Relaxed structures from a DFT study of an O vacancy near the interface of amorphous HfO2 on amorphous InGaZn4O7

They can include metastable forms and reference structures, such as a clean host or a free molecule. Learned potentials proposed many of the starting structures, and made any amorphous part.

A reaction's end (Ga11H2Hf40In11O156Zn44), relaxed in r2SCAN:
264
Lattice="11 0 0 0 11 0 0 0 26.5684" pbc="T T T"
O 4.381 8.582 0.123
O 2.949 6.436 0.646
O 10.947 7.095 0.565
In 1.462 2.507 0.826
O 6.741 8.929 0.936
O 9.706 9.468 0.904
Zn 7.329 7.081 1.125
Zn 0.126 10.776 1.058
O 6.177 5.508 1.323
Zn 5.902 1.759 1.432
Zn 2.845 8.335 1.431
O 1.865 9.951 1.374
O 1.277 4.461 1.45
O 5.168 10.955 1.496
In 7.963 10.458 1.619
O 10.856 1.552 2.03
Zn 4.428 5.993 1.967
Zn 3.319 0.04 2.104
Zn 10.16 7.913 2.205
O 7.789 1.395 2.329
O 2.636 1.842 2.429
Zn 5.482 9.125 2.542
O 5.411 3.19 2.6
O 8.902 4.052 2.726
Zn 6.932 4.316 2.693
Ga 9.294 2.282 2.821
O 8.416 7.233 2.784
O 4.182 7.764 2.87
Zn 1.47 5.161 3.187
O 3.455 5.38 3.587
O 0.117 6.484 3.638
O 7.002 9.924 3.583
Zn 0.987 1.821 3.689
In 3.716 3.19 3.715
O 4.031 10.487 3.936
O 10.256 9.141 3.962
In 9.028 5.696 4.102
Zn 5.774 0.22 4.398
O 1.691 3.522 4.403
Zn 8.177 8.719 4.526
O 9.97 1.767 4.558
O 7.069 4.868 4.615
Ga 3.578 7.004 4.616
O 2.176 8.372 4.622
Ga 0.404 7.913 4.784
Zn 10.196 10.851 4.948
O 4.99 2.048 5.042
O 1.559 0.506 5.091
Ga 2.793 10.046 5.163
Zn 6.337 3.354 5.463
O 8.262 7.164 5.682
O 5.026 7.375 5.702
O 10.02 4.893 5.824
Zn 1.033 4.707 5.859
Zn 9.54 3.017 6.059
Zn 6.5 6.144 6.051
O 8.64 10.28 6.064
O 2.414 6.071 6.175
H 0.112 10.325 6.403
O 5.891 10.836 6.415
O 0.095 7.674 6.582
Ga 1.278 1.429 6.66
O 7.74 2.395 6.719
Zn 4.662 1.346 6.795
Zn 5.306 8.941 6.814
Ga 7.577 0.478 6.932
O 0.468 3.022 6.918
O 5.351 4.501 6.882
O 3.302 9.514 6.901
Zn 10.072 9.35 7.191
In 9.444 6.44 7.305
Zn 3.726 5.354 7.446
O 2.879 1.165 7.506
Zn 1.978 7.71 7.51
H 0.274 0.721 7.892
O 7.628 5.503 7.999
In 6.593 3.665 8.419
O 6.268 8.322 8.41
O 5.248 2.04 8.538
Ga 2.741 10.478 8.504
O 7.672 0.285 8.748
Zn 0.68 3.916 8.704
O 10.677 5.55 8.747
O 3.435 6.939 8.747
O 9.35 8.396 8.708
O 1.36 9.261 8.725
O 2.626 4.181 8.903
Zn 3.359 2.414 9.258
Ga 0.344 1.018 9.5
In 6.768 6.501 9.615
Zn 5.758 0.563 9.659
Zn 4.585 8.304 9.663
O 4.221 10.244 9.66
In 7.686 9.375 9.805
O 2.114 0.823 9.9
O 10.728 2.67 9.858
O 5.356 4.963 10.054
In 10.89 8.986 10.208
O 10.111 10.964 10.297
Zn 8.302 1.384 10.421
O 7.398 3.157 10.416
In 3.288 5.59 10.415
Ga 10.323 5.954 10.475
O 8.476 6.148 10.881
O 6.251 8.069 10.933
O 0.584 7.189 10.971
O 6.948 0.042 11.118
O 4.11 2.167 11.083
Zn 5.603 3.424 11.374
O 9.017 8.921 11.47
In 3.361 0.036 11.58
Zn 8.465 4.305 11.632
O 3.753 7.354 11.577
Zn 10.782 2.689 11.811
O 10.493 4.619 11.753
O 1.57 9.924 11.95
Zn 2.031 8.069 12.098
O 2.439 4.74 12.163
Zn 9.499 10.668 12.225
O 9.124 1.625 12.302
Zn 2.771 2.733 12.416
Zn 8.307 7.444 12.516
Ga 5.197 8.024 12.588
O 4.781 9.829 12.633
O 1.051 1.898 12.983
Zn 6.458 10.822 12.968
Zn 0.646 5.478 13.095
O 5.181 4.022 13.207
O 6.558 7.025 13.403
O 3.725 0.986 13.488
O 8.227 4.121 13.551
O 1.464 7.168 13.706
Zn 1.074 10.898 13.711
O 6.586 1.635 13.829
Zn 3.533 5.009 13.806
Ga 8.315 2.293 13.883
O 9.557 6.702 13.869
O 10.232 9.995 13.879
Zn 6.534 5.105 13.963
Zn 10.776 8.139 14.301
O 7.208 9.574 14.28
O 2.958 3.195 14.439
O 10.971 4.311 14.638
O 4.531 8.151 14.629
Zn 4.109 10.283 14.601
Hf 4.837 2.232 14.71
O 2.229 9.744 14.894
Hf 1.128 2.7 15.016
O 9.369 1.547 15.194
Hf 9.302 5.283 15.329
Hf 2.597 7.725 15.397
Hf 8.779 10.315 15.387
O 3.078 5.76 15.513
Hf 6.54 7.843 15.519
O 1.002 0.851 15.601
O 7.284 5.897 15.608
O 4.79 0.678 16.027
O 5.087 3.772 16.065
O 0.659 7.907 16.113
O 8.487 8.343 16.13
O 8.218 3.764 16.218
O 7.569 0.457 16.547
O 10.292 9.977 16.625
O 1.833 3.305 16.832
Hf 1.347 10.27 16.874
O 5.398 6.563 17.009
O 5.867 9.101 16.976
O 9.831 6.014 17.119
Hf 8.759 2.075 17.224
Hf 3.382 4.626 17.201
O 2.926 8.748 17.173
Hf 6.615 4.704 17.374
Hf 10.141 8.01 17.474
Hf 5.869 0.059 17.677
O 1.969 0.688 18.091
O 10.26 3.499 18.065
Hf 4.491 7.905 18.189
O 10.167 1.008 18.297
O 7.251 2.839 18.319
O 3.004 6.232 18.384
Hf 0.912 2.283 18.532
O 4.911 4.26 18.531
O 0.399 9.343 18.634
O 7.696 5.793 18.734
O 8.787 8.638 18.926
O 7.494 0.253 19.02
O 4.744 9.862 18.966
O 5.099 1.473 19.212
O 2.332 3.793 19.219
Hf 9.579 5.099 19.19
O 0.273 6.792 19.306
Hf 9.359 10.586 19.58
O 5.639 7.403 19.839
Hf 4.199 3.207 20.111
Hf 1.829 5.646 20.131
Hf 7.212 1.968 20.321
Hf 7.671 7.672 20.306
O 8.656 3.612 20.373
Hf 1.077 8.759 20.397
O 0.632 1.97 20.522
O 2.401 10.291 20.599
Hf 4.363 10.945 20.567
O 10.947 4.643 20.746
O 2.724 7.536 20.696
O 8.985 1.102 20.847
O 8.973 6.371 20.949
O 5.908 3.393 21.118
O 10.874 10.316 21.054
O 3.345 1.645 21.196
O 3.566 4.952 21.228
O 8.351 9.492 21.289
O 6.167 0.498 21.438
Hf 10.011 2.723 21.577
Hf 4.699 7.338 21.687
Hf 1.586 0.707 21.869
O 4.722 9.412 21.888
O 10.961 7.938 22.06
O 6.718 7.952 22.169
O 1.399 5.876 22.338
Hf 10.201 5.877 22.5
O 7.864 2.512 22.671
O 5.757 5.851 22.651
Hf 6.605 10.008 22.717
O 1.703 3.155 22.91
Hf 9.913 9.835 22.873
O 10.826 1.113 22.953
Hf 6.542 4.032 22.992
O 1.571 9.691 23.035
O 10.298 3.915 23.213
Hf 2.918 4.583 23.158
O 3.592 7.295 23.383
O 8.279 5.452 23.464
Hf 1.558 7.665 23.457
O 4.618 3.434 23.626
O 8.294 10.853 23.56
O 2.365 0.934 23.807
O 8.86 8.221 23.78
Hf 7.113 7.051 24.109
O 5.734 0.564 24.237
Hf 0.522 2.427 24.494
O 10.964 6.697 24.488
O 6.078 8.864 24.508
Hf 7.757 1.461 24.668
O 2.455 5.648 24.838
O 10.748 9.682 24.793
Hf 4.066 1.838 24.862
Zn 9.133 4.104 24.912
O 7.177 3.534 24.985
O 9.541 2.064 25.121
Hf 1.829 10.387 25.052
O 5.604 6.076 25.261
O 2.121 8.361 25.292
O 2.395 2.902 25.546
Hf 3.913 7.119 25.475
O 10.984 4.08 25.735
Hf 9.849 8.077 25.665
O 3.668 10.991 25.773
O 8.181 6.991 25.925
O 0.811 0.876 26.061
Hf 5.565 10.145 26.075
O 7.302 0.34 26.324
Zn 5.905 4.364 26.278
O 5.097 2.573 26.388
Hf 1.085 5.634 26.388

A reaction's end (Ga11H2Hf40In11O156Zn44), relaxed in r2SCAN:
264
Lattice="11 0 0 0 11 0 0 0 26.5684" pbc="T T T"
O 4.384 8.565 0.134
O 10.959 7.067 0.547
O 2.947 6.421 0.651
In 1.431 2.461 0.884
O 6.76 8.909 0.914
O 9.705 9.428 0.936
Zn 7.322 7.056 1.078
Zn 0.113 10.754 1.073
O 6.165 5.513 1.315
Zn 5.862 1.73 1.446
Zn 2.826 8.31 1.427
O 1.845 9.919 1.384
O 1.261 4.435 1.456
O 5.127 10.918 1.526
In 7.959 10.457 1.592
Zn 4.418 5.989 1.975
O 10.831 1.501 2.076
Zn 3.279 0 2.164
Zn 10.227 7.881 2.194
O 7.744 1.368 2.336
O 2.567 1.786 2.51
O 5.352 3.216 2.54
Zn 5.479 9.084 2.47
O 8.858 4.011 2.644
Zn 6.886 4.309 2.688
Ga 9.26 2.246 2.816
O 8.444 7.175 2.76
O 4.164 7.778 2.875
Zn 1.481 5.154 3.183
O 3.453 5.379 3.581
O 0.112 6.495 3.597
O 6.959 9.884 3.566
In 3.694 3.172 3.715
Zn 0.934 1.768 3.829
In 9.096 5.594 4.012
O 10.197 9.097 4.049
O 3.873 10.64 4.062
Zn 8.159 8.551 4.232
Zn 5.718 0.164 4.42
O 1.669 3.511 4.378
O 9.888 1.786 4.561
O 7.11 4.952 4.587
Ga 3.561 7.006 4.632
O 2.135 8.364 4.601
Ga 0.377 7.866 4.847
O 5.039 2.113 5.013
Zn 10.077 10.833 4.951
Ga 2.632 10.054 5.22
O 1.141 0.289 5.289
Zn 6.355 3.434 5.46
O 5.032 7.442 5.67
O 10.027 4.91 5.769
O 8.215 7.35 5.798
Zn 1.105 4.658 5.885
Zn 6.486 6.193 6.049
Zn 9.578 3.024 6.096
O 2.484 6.034 6.136
O 8.619 10.482 6.167
O 5.871 10.908 6.422
O 0.207 7.529 6.621
Zn 4.594 1.412 6.738
O 7.734 2.531 6.751
Zn 5.166 9.012 6.816
O 0.467 3.046 6.902
O 5.385 4.573 6.853
O 3.218 9.488 6.918
Ga 7.505 0.671 6.985
Ga 1.017 1.258 6.957
Zn 8.137 8.864 7.104
H 10.832 9.382 7.106
In 9.556 6.374 7.302
H 10.619 10.086 7.252
O 2.845 1.143 7.43
Zn 3.73 5.315 7.451
Zn 2.012 7.681 7.532
O 7.669 5.529 7.954
O 6.473 8.491 8.202
In 6.58 3.74 8.438
O 5.215 2.125 8.476
Ga 2.71 10.511 8.531
Zn 0.661 3.849 8.734
O 3.512 6.915 8.723
O 9.079 8.154 8.719
O 7.617 0.37 8.788
O 10.715 5.513 8.802
O 2.622 4.194 8.908
O 1.541 9.116 8.909
Ga 0.28 0.956 9.24
Zn 3.297 2.393 9.22
In 6.889 6.602 9.546
O 4.245 10.278 9.632
Zn 5.691 0.725 9.696
Zn 4.404 8.329 9.744
O 10.649 2.584 9.825
O 2.08 0.845 9.892
In 10.705 8.898 9.86
In 7.535 9.512 9.947
O 5.434 5.033 10.033
O 10.126 10.891 10.189
Zn 8.344 1.426 10.421
O 7.406 3.18 10.418
In 3.357 5.573 10.413
Ga 10.316 5.943 10.513
O 6.119 8.096 10.797
O 8.47 6.128 10.92
O 4.138 2.198 11.037
O 0.428 7.306 10.985
O 6.867 0.176 11.153
Zn 5.627 3.464 11.358
O 8.921 8.964 11.449
O 3.676 7.405 11.549
In 3.362 0.073 11.566
Zn 8.501 4.283 11.636
Zn 10.858 2.634 11.738
O 10.546 4.591 11.754
Zn 1.91 8.149 12.017
O 1.63 10.029 12.079
Zn 9.706 10.634 12.139
O 2.495 4.753 12.168
O 9.187 1.589 12.277
Zn 2.823 2.746 12.426
Zn 8.339 7.461 12.516
Ga 5.139 8.028 12.585
O 4.789 9.841 12.626
O 1.09 1.958 13.006
Zn 6.457 10.849 12.997
Zn 0.695 5.463 13.094
O 5.211 4.04 13.199
O 6.555 7.053 13.332
O 3.796 1.038 13.466
O 8.274 4.113 13.556
O 1.478 7.188 13.667
Ga 8.375 2.278 13.843
Zn 3.57 5.022 13.826
Zn 1.101 10.935 13.763
O 6.637 1.653 13.856
Zn 6.582 5.131 13.914
O 9.553 6.714 13.871
O 10.246 9.995 13.867
Zn 10.79 8.143 14.269
O 7.198 9.583 14.291
O 2.997 3.215 14.468
O 4.53 8.128 14.597
Zn 4.116 10.315 14.577
Hf 4.885 2.254 14.717
O 0.009 4.35 14.663
Hf 1.158 2.728 15.022
O 2.269 9.774 14.95
O 9.392 1.558 15.194
Hf 9.318 5.293 15.328
Hf 2.587 7.736 15.373
Hf 8.792 10.327 15.366
O 3.083 5.776 15.525
Hf 6.543 7.859 15.49
O 1.021 0.877 15.615
O 7.29 5.916 15.574
O 4.812 0.693 16.023
O 5.111 3.796 16.07
O 0.652 7.901 16.089
O 8.49 8.36 16.122
O 8.234 3.791 16.235
O 7.591 0.457 16.551
O 10.306 9.99 16.603
O 1.849 3.317 16.854
Hf 1.36 10.28 16.886
O 5.41 6.556 17.009
O 5.859 9.1 16.952
O 9.83 6.026 17.13
Hf 8.774 2.085 17.213
Hf 3.399 4.633 17.202
O 2.913 8.717 17.186
Hf 6.622 4.714 17.366
Hf 10.133 8.027 17.449
Hf 5.881 0.055 17.669
O 1.981 0.692 18.105
O 10.271 3.503 18.071
Hf 4.495 7.899 18.177
O 10.168 1.011 18.301
O 7.257 2.826 18.313
O 3.02 6.221 18.404
Hf 0.919 2.288 18.541
O 4.922 4.249 18.535
O 0.383 9.351 18.626
O 7.697 5.798 18.745
O 8.787 8.631 18.92
O 7.489 0.232 19.025
O 4.749 9.856 18.954
O 5.1 1.466 19.212
O 2.336 3.781 19.244
Hf 9.579 5.098 19.194
O 0.296 6.803 19.328
Hf 9.361 10.581 19.574
O 5.637 7.398 19.836
Hf 4.202 3.195 20.109
Hf 1.839 5.641 20.136
Hf 7.21 1.956 20.309
Hf 7.671 7.661 20.297
O 8.653 3.604 20.375
Hf 1.066 8.738 20.383
O 0.635 1.963 20.533
O 2.396 10.275 20.591
Hf 4.358 10.931 20.558
O 10.945 4.636 20.747
O 2.719 7.534 20.715
O 8.98 1.091 20.847
O 8.979 6.368 20.949
O 5.909 3.374 21.125
O 10.874 10.304 21.053
O 3.343 1.629 21.203
O 3.589 4.964 21.221
O 8.354 9.481 21.289
O 6.162 0.484 21.433
Hf 10.007 2.708 21.579
Hf 4.697 7.323 21.677
Hf 1.583 0.684 21.868
O 4.713 9.399 21.884
O 10.961 7.933 22.061
O 6.714 7.944 22.164
O 1.403 5.868 22.337
Hf 10.21 5.86 22.494
O 7.865 2.494 22.683
O 5.762 5.838 22.653
Hf 6.591 10.001 22.714
Hf 9.899 9.823 22.863
O 10.825 1.107 22.952
O 1.731 3.172 22.956
Hf 6.546 4.017 22.992
O 1.581 9.689 23.04
O 10.302 3.899 23.211
Hf 2.947 4.602 23.153
O 3.593 7.255 23.381
Hf 1.565 7.664 23.443
O 8.279 5.434 23.455
O 4.624 3.425 23.642
O 8.284 10.834 23.567
O 2.334 0.934 23.824
O 8.858 8.2 23.773
Hf 7.109 7.032 24.092
O 5.72 0.541 24.234
Hf 0.528 2.412 24.506
O 10.976 6.681 24.476
O 6.064 8.844 24.508
Hf 7.75 1.453 24.663
O 10.741 9.662 24.79
Hf 4.042 1.833 24.867
Zn 9.13 4.089 24.907
O 2.474 5.615 24.855
O 7.177 3.525 24.989
O 9.535 2.042 25.122
Hf 1.816 10.374 25.06
O 5.606 6.063 25.262
O 2.13 8.347 25.283
Hf 3.914 7.103 25.477
O 2.383 2.862 25.611
Hf 9.858 8.045 25.645
O 10.971 4.064 25.733
O 3.658 10.973 25.769
O 8.193 6.957 25.909
O 0.791 0.85 26.081
Hf 5.548 10.134 26.057
O 7.276 0.329 26.324
Zn 5.894 4.343 26.278
O 5.106 2.542 26.38
Hf 1.093 5.594 26.385

A reaction's end (Ga11H2Hf40In11O156Zn44), relaxed in r2SCAN:
264
Lattice="11 0 0 0 11 0 0 0 26.5684" pbc="T T T"
O 4.383 8.576 0.143
O 10.955 7.088 0.562
O 2.942 6.436 0.662
In 1.45 2.485 0.848
O 6.763 8.925 0.895
O 9.698 9.458 0.891
Zn 0.118 10.764 1.033
Zn 7.327 7.065 1.089
O 6.153 5.523 1.321
Zn 5.88 1.742 1.428
Zn 2.822 8.327 1.427
O 1.839 9.935 1.411
O 1.271 4.445 1.476
O 5.14 10.931 1.527
In 7.963 10.467 1.592
O 10.833 1.535 2.024
Zn 4.406 5.988 1.982
Zn 3.289 0.018 2.141
Zn 10.179 7.903 2.185
O 7.77 1.392 2.333
O 2.581 1.814 2.488
O 5.358 3.211 2.544
Zn 5.494 9.079 2.455
O 8.87 4.079 2.647
Zn 6.892 4.314 2.683
Ga 9.274 2.316 2.763
O 8.418 7.225 2.757
O 4.171 7.78 2.878
Zn 1.463 5.142 3.215
O 3.433 5.382 3.61
O 0.099 6.471 3.649
O 6.982 9.891 3.553
Zn 0.952 1.808 3.736
In 3.719 3.171 3.732
O 10.236 9.126 3.944
O 3.896 10.607 4.022
In 9.025 5.668 4.076
Zn 5.732 0.163 4.375
Zn 8.142 8.605 4.37
O 9.947 1.841 4.504
O 1.709 3.481 4.451
O 7.076 4.853 4.599
Ga 3.562 7.016 4.616
O 2.139 8.35 4.607
Zn 10.13 10.9 4.725
Ga 0.368 7.894 4.807
O 5.036 2.035 5.003
O 1.192 0.283 5.228
Ga 2.689 10.025 5.206
Zn 6.363 3.339 5.476
O 8.262 7.168 5.654
O 5.022 7.358 5.683
O 10.025 4.884 5.799
Zn 1.044 4.681 5.89
Zn 6.485 6.118 6.048
O 8.781 10.413 6.025
Zn 9.538 3.012 6.078
O 2.357 6.093 6.207
O 5.951 10.812 6.379
O 0.013 7.801 6.606
Zn 4.684 1.314 6.745
Ga 1.226 1.412 6.723
O 7.754 2.396 6.722
O 5.319 4.466 6.843
Zn 5.284 8.931 6.797
Ga 7.607 0.498 6.936
O 0.452 3.032 6.935
O 3.291 9.482 6.891
Zn 9.678 9.198 7.206
In 9.426 6.356 7.291
O 2.889 1.111 7.399
Zn 3.717 5.329 7.433
Zn 1.991 7.674 7.569
H 0.27 0.674 7.867
O 7.59 5.449 7.921
H 10.483 10.077 8.239
In 6.548 3.674 8.441
O 6.174 8.331 8.407
O 5.234 2.032 8.486
Ga 2.788 10.446 8.512
O 7.681 0.247 8.745
Zn 0.703 3.926 8.741
O 3.484 6.854 8.736
O 8.993 8.02 8.75
O 10.698 5.552 8.752
O 2.645 4.159 8.903
O 1.628 9.079 8.942
Zn 3.369 2.398 9.231
Ga 0.371 1.004 9.536
In 6.845 6.542 9.545
Zn 5.766 0.624 9.659
Zn 4.521 8.283 9.676
O 4.282 10.265 9.658
O 2.154 0.822 9.825
O 10.757 2.659 9.856
In 10.697 8.968 9.867
In 7.532 9.382 9.859
O 5.424 4.956 10.041
Zn 8.346 1.348 10.45
O 7.419 3.115 10.407
In 3.364 5.563 10.424
O 10.159 10.997 10.392
Ga 10.284 5.992 10.473
O 8.441 6.093 10.904
O 6.205 8.023 10.931
O 0.413 7.341 10.951
O 6.914 0.093 11.127
O 4.133 2.175 11.061
Zn 5.644 3.415 11.382
O 8.941 8.958 11.421
O 3.697 7.397 11.546
In 3.436 0.053 11.575
Zn 8.482 4.27 11.633
O 10.533 4.646 11.734
Zn 10.795 2.707 11.818
Zn 1.928 8.156 11.968
O 1.679 10.047 12.056
O 2.488 4.744 12.167
Zn 9.597 10.627 12.232
O 9.156 1.63 12.323
Zn 2.814 2.735 12.435
Zn 8.29 7.459 12.483
Ga 5.156 8.016 12.588
O 4.823 9.838 12.658
O 1.077 1.962 13.003
Zn 6.496 10.829 12.987
Zn 0.693 5.487 13.075
O 5.211 4.023 13.207
O 6.543 7.037 13.401
O 3.782 1.031 13.485
O 8.26 4.126 13.561
O 1.477 7.21 13.638
Zn 1.118 10.939 13.74
Zn 3.569 5.017 13.819
O 6.623 1.639 13.855
Ga 8.35 2.297 13.891
Zn 6.566 5.122 13.947
O 9.523 6.726 13.864
O 10.261 9.998 13.9
Zn 10.781 8.134 14.256
O 7.234 9.576 14.292
O 2.991 3.215 14.473
O 0.003 4.357 14.64
O 4.531 8.15 14.626
Zn 4.127 10.302 14.592
Hf 4.876 2.247 14.724
O 2.261 9.784 14.947
Hf 1.151 2.735 15.025
O 9.393 1.562 15.215
Hf 9.317 5.305 15.321
Hf 2.583 7.746 15.356
Hf 8.801 10.323 15.395
O 3.084 5.784 15.512
Hf 6.553 7.854 15.503
O 1.02 0.887 15.619
O 7.296 5.912 15.608
O 4.809 0.692 16.036
O 5.116 3.8 16.069
O 0.648 7.89 16.077
O 8.496 8.359 16.148
O 8.24 3.787 16.231
O 7.59 0.462 16.56
O 10.316 9.989 16.63
O 1.844 3.336 16.855
Hf 1.369 10.288 16.885
O 5.404 6.554 17.015
O 5.865 9.104 16.964
O 9.834 6.02 17.131
Hf 8.778 2.091 17.225
Hf 3.403 4.647 17.194
O 2.914 8.722 17.176
Hf 6.627 4.717 17.373
Hf 10.153 8.019 17.461
Hf 5.882 0.057 17.674
O 1.99 0.703 18.105
O 10.271 3.506 18.083
Hf 4.491 7.907 18.174
O 10.176 1.014 18.308
O 7.262 2.84 18.322
O 3.014 6.226 18.403
Hf 0.926 2.295 18.539
O 4.92 4.256 18.535
O 0.415 9.34 18.628
O 7.7 5.81 18.754
O 8.804 8.636 18.934
O 7.495 0.242 19.031
O 4.747 9.862 18.959
O 5.108 1.474 19.218
Hf 9.584 5.109 19.196
O 2.336 3.787 19.251
O 0.287 6.795 19.326
Hf 9.363 10.588 19.576
O 5.635 7.405 19.837
Hf 4.205 3.206 20.11
Hf 1.841 5.645 20.137
Hf 7.213 1.965 20.314
Hf 7.672 7.663 20.294
O 8.654 3.614 20.385
Hf 1.076 8.748 20.393
O 0.636 1.973 20.533
O 2.402 10.286 20.586
Hf 4.364 10.941 20.561
O 2.723 7.539 20.71
O 10.946 4.642 20.758
O 8.984 1.099 20.853
O 8.98 6.376 20.956
O 5.912 3.384 21.128
O 10.878 10.312 21.053
O 3.346 1.639 21.2
O 3.59 4.974 21.227
O 8.353 9.491 21.295
O 6.167 0.492 21.438
Hf 10.011 2.719 21.579
Hf 4.699 7.332 21.678
Hf 1.589 0.695 21.858
O 4.716 9.406 21.888
O 10.959 7.942 22.07
O 6.717 7.95 22.163
O 1.403 5.88 22.343
Hf 10.212 5.867 22.496
O 7.868 2.501 22.688
O 5.766 5.848 22.657
Hf 6.597 10.005 22.714
O 1.734 3.188 22.948
Hf 9.896 9.832 22.859
O 10.834 1.113 22.955
Hf 6.551 4.028 22.993
O 1.607 9.69 23.025
O 10.306 3.904 23.221
Hf 2.95 4.618 23.162
O 3.59 7.252 23.383
O 8.284 5.443 23.46
Hf 1.56 7.67 23.453
O 4.629 3.439 23.64
O 8.286 10.842 23.575
O 2.357 0.945 23.805
O 8.851 8.216 23.781
Hf 7.109 7.04 24.095
O 5.724 0.551 24.234
Hf 0.533 2.428 24.493
O 10.973 6.687 24.49
O 6.059 8.851 24.508
Hf 7.756 1.466 24.663
O 10.76 9.658 24.771
Hf 4.057 1.84 24.855
Zn 9.136 4.101 24.917
O 2.467 5.63 24.869
O 7.18 3.537 24.993
Hf 1.829 10.386 25.033
O 9.54 2.054 25.125
O 5.603 6.074 25.264
O 2.14 8.364 25.286
Hf 3.913 7.115 25.482
O 2.394 2.88 25.585
Hf 9.852 8.06 25.648
O 10.982 4.068 25.75
O 3.661 10.985 25.772
O 8.192 6.96 25.911
O 0.807 0.86 26.058
Hf 5.553 10.143 26.056
O 7.269 0.357 26.331
Zn 5.893 4.357 26.278
O 5.101 2.558 26.378
Hf 1.087 5.613 26.402
